Relaxed point defects in HfTa2C3 (Immm)

Each is one defect in a periodic cell, named by the atoms that it adds and removes. Nearby atoms may have rearranged, and its site needn't be the most stable one. Unless it was free, the lattice is the bulk crystal's, which may come from another functional.

One Hf vacancy (C27Hf8Ta18), relaxed in PBEsol:
53
Lattice="9.5173 0 0 -4.7587 4.762 6.7341 4.7587 -4.762 6.7341" pbc="T T T"
Hf 3.125 0 0
Hf 6.393 0 0
Ta 4.759 -1.575 2.246
Ta 1.55 -1.547 2.189
Ta 7.968 -1.547 2.189
C 0 0 2.227
C 3.171 0 2.242
C 6.346 0 2.242
Ta 1.55 1.547 2.189
Ta 7.968 1.547 2.189
Ta 4.759 1.575 2.246
C 4.759 -1.622 4.49
C 7.933 -1.625 4.49
C 11.102 -1.625 4.49
Hf 0 0 4.495
Hf 3.17 0 4.488
Hf 6.347 0 4.488
C -1.585 1.625 4.49
C 1.585 1.625 4.49
C 4.759 1.622 4.49
C 3.157 -3.112 6.734
C 6.36 -3.112 6.734
C 9.517 -3.146 6.734
Ta 1.565 -1.562 6.734
Ta 4.759 -1.642 6.734
Ta 7.952 -1.562 6.734
C 0 0 6.734
C 3.17 0 6.734
C 6.347 0 6.734
Ta 1.565 1.562 6.734
Ta 4.759 1.642 6.734
Ta 7.952 1.562 6.734
C 0 3.146 6.734
C 3.157 3.112 6.734
C 6.36 3.112 6.734
C 4.759 -1.622 8.978
C 7.933 -1.625 8.978
C 11.102 -1.625 8.978
Hf 0 0 8.973
Hf 3.17 0 8.98
Hf 6.347 0 8.98
C -1.585 1.625 8.978
C 1.585 1.625 8.978
C 4.759 1.622 8.978
Ta 4.759 -1.575 11.222
C 0 0 11.242
C 3.171 0 11.227
C 6.346 0 11.227
Ta 4.759 1.575 11.222
Ta 1.55 -1.547 11.279
Ta 7.968 -1.547 11.279
Ta 1.55 1.547 11.279
Ta 7.968 1.547 11.279

One Ta vacancy (C27Hf9Ta17), relaxed in PBEsol:
53
Lattice="9.5173 0 0 -4.7587 4.762 6.7341 4.7587 -4.762 6.7341" pbc="T T T"
Ta 1.586 -1.575 2.246
Ta 7.932 -1.575 2.246
C 3.172 0 2.248
C 6.346 0 2.248
C 9.517 -0.003 2.245
Ta 4.759 1.572 2.238
C 4.759 -1.648 4.404
Ta 3.199 -3.16 4.538
Ta 6.318 -3.16 4.538
C 7.93 -1.621 4.488
C 11.104 -1.621 4.488
Hf 0 0 4.49
Hf 3.195 -0.026 4.515
Hf 6.323 -0.026 4.515
C -1.587 1.622 4.493
C 1.587 1.622 4.493
C 4.759 1.621 4.489
Ta 0 3.175 4.509
Hf 4.759 -4.714 6.734
C 6.383 -3.159 6.734
C 12.652 -3.159 6.734
C 9.517 -3.139 6.734
Ta 1.646 -1.576 6.734
Ta 7.871 -1.576 6.734
C 0 0.003 6.734
C 3.125 0.058 6.734
C 6.393 0.058 6.734
Ta 4.759 1.53 6.734
Ta -1.577 1.594 6.734
Ta 1.577 1.594 6.734
C 0 3.148 6.734
C 3.174 3.141 6.734
C 6.343 3.141 6.734
Hf -1.576 4.751 6.734
Hf 1.576 4.751 6.734
Ta 3.199 -3.16 8.931
Ta 6.318 -3.16 8.931
C 7.93 -1.621 8.98
C 11.104 -1.621 8.98
Hf 0 0 8.978
Hf 3.195 -0.026 8.953
Hf 6.323 -0.026 8.953
C -1.587 1.622 8.975
C 1.587 1.622 8.975
C 4.759 1.621 8.979
Ta 0 3.175 8.959
C 4.759 -1.648 9.064
Ta 1.586 -1.575 11.222
Ta 7.932 -1.575 11.222
C 3.172 0 11.22
C 6.346 0 11.22
C 9.517 -0.003 11.223
Ta 4.759 1.572 11.23

One C vacancy (C26Hf9Ta18), relaxed in PBEsol:
53
Lattice="9.5173 0 0 -4.7587 4.762 6.7341 4.7587 -4.762 6.7341" pbc="T T T"
Hf 0.011 0 0
Hf 3.161 0 0
Hf 6.345 0 0
Ta 4.75 -1.583 2.28
Ta 7.939 -1.583 2.28
C 0 0 2.251
C 3.172 0 2.251
C 6.345 0 2.276
Ta -1.578 1.583 2.28
Ta 4.75 1.583 2.28
Ta 6.345 -3.172 4.513
C 4.76 -1.616 4.503
C 7.93 -1.616 4.503
C 11.104 -1.623 4.484
Hf 3.182 0 4.501
Hf 6.345 0 4.474
Hf 9.507 0 4.501
C -1.588 1.616 4.503
C 1.586 1.623 4.484
C 4.76 1.616 4.503
Ta 6.345 3.172 4.513
C 3.169 -3.142 6.734
C 6.345 -3.134 6.734
C 9.521 -3.142 6.734
Ta 4.678 -1.66 6.734
Ta 8.012 -1.66 6.734
Ta 1.586 -1.551 6.734
C 3.188 0 6.734
C 9.502 0 6.734
Ta 1.586 1.551 6.734
Ta -1.505 1.66 6.734
Ta 4.678 1.66 6.734
C 0.004 3.142 6.734
C 3.169 3.142 6.734
C 6.345 3.134 6.734
Ta 6.345 -3.172 8.956
C 4.76 -1.616 8.965
C 7.93 -1.616 8.965
C 11.104 -1.623 8.985
Hf 3.182 0 8.967
Hf 6.345 0 8.994
Hf 9.507 0 8.967
C -1.588 1.616 8.965
C 1.586 1.623 8.985
C 4.76 1.616 8.965
Ta 6.345 3.172 8.956
Ta 4.75 -1.583 11.188
Ta 7.939 -1.583 11.188
C 0 0 11.217
C 3.172 0 11.217
C 6.345 0 11.192
Ta -1.578 1.583 11.188
Ta 4.75 1.583 11.188
